Relaxed structures from a DFT study of gaseous ZrMe4; name: tetramethylzirconium

They can include metastable forms and fragments. An ion may have rearranged or come apart. Learned potentials proposed many of the starting structures.

The neutral form of ZrMe4 (4 C, 12 H and 1 Zr atoms, singlet), relaxed in ωB97X-D3(BJ):
17
pbc="F F F"
Zr -0.001 0 0
C -0.046 -1.087 1.93
H -1.043 -1.526 2.124
H 0.69 -1.913 1.941
H 0.194 -0.416 2.776
C 1.459 -0.967 -1.357
H 2.281 -0.275 -1.622
H 0.98 -1.293 -2.299
H 1.914 -1.86 -0.888
C -2.014 -0.05 -0.924
H -2.743 -0.566 -0.272
H -2.396 0.972 -1.108
H -2 -0.581 -1.894
C 0.599 2.104 0.351
H -0.198 2.806 0.041
H 0.811 2.29 1.42
H 1.511 2.361 -0.22

The cation of ZrMe4 (4 C, 12 H and 1 Zr atoms, charge +1, doublet), relaxed in ωB97X-D3(BJ):
17
pbc="F F F"
Zr -0.004 -0.015 0.019
C -0.243 -1.24 2.244
H -1.262 -1.619 2.086
H 0.608 -1.92 2.093
H -0.1 -0.339 2.86
C 1.522 -0.901 -1.213
H 2.459 -0.316 -1.182
H 1.181 -0.947 -2.264
H 1.75 -1.937 -0.893
C -1.831 -0.037 -1.116
H -2.725 -0.131 -0.47
H -1.925 0.916 -1.672
H -1.843 -0.862 -1.851
C 0.524 2.052 0.308
H 1.039 2.219 1.274
H 1.215 2.372 -0.494
H -0.367 2.704 0.272

The anion of ZrMe4 (4 C, 12 H and 1 Zr atoms, charge -1, doublet), relaxed in ωB97X-D3(BJ):
17
pbc="F F F"
Zr 0.001 0 0.001
C -0.154 -1.51 1.745
H -0.966 -1.278 2.462
H -0.382 -2.512 1.315
H 0.779 -1.619 2.332
C 1.916 -0.788 -1.026
H 2.776 -0.602 -0.344
H 2.15 -0.279 -1.982
H 1.902 -1.877 -1.232
C -2.212 0.03 -0.67
H -2.808 0.527 0.129
H -2.39 0.6 -1.603
H -2.648 -0.978 -0.814
C 0.451 2.267 -0.048
H -0.285 2.883 0.507
H 1.455 2.532 0.338
H 0.415 2.603 -1.109
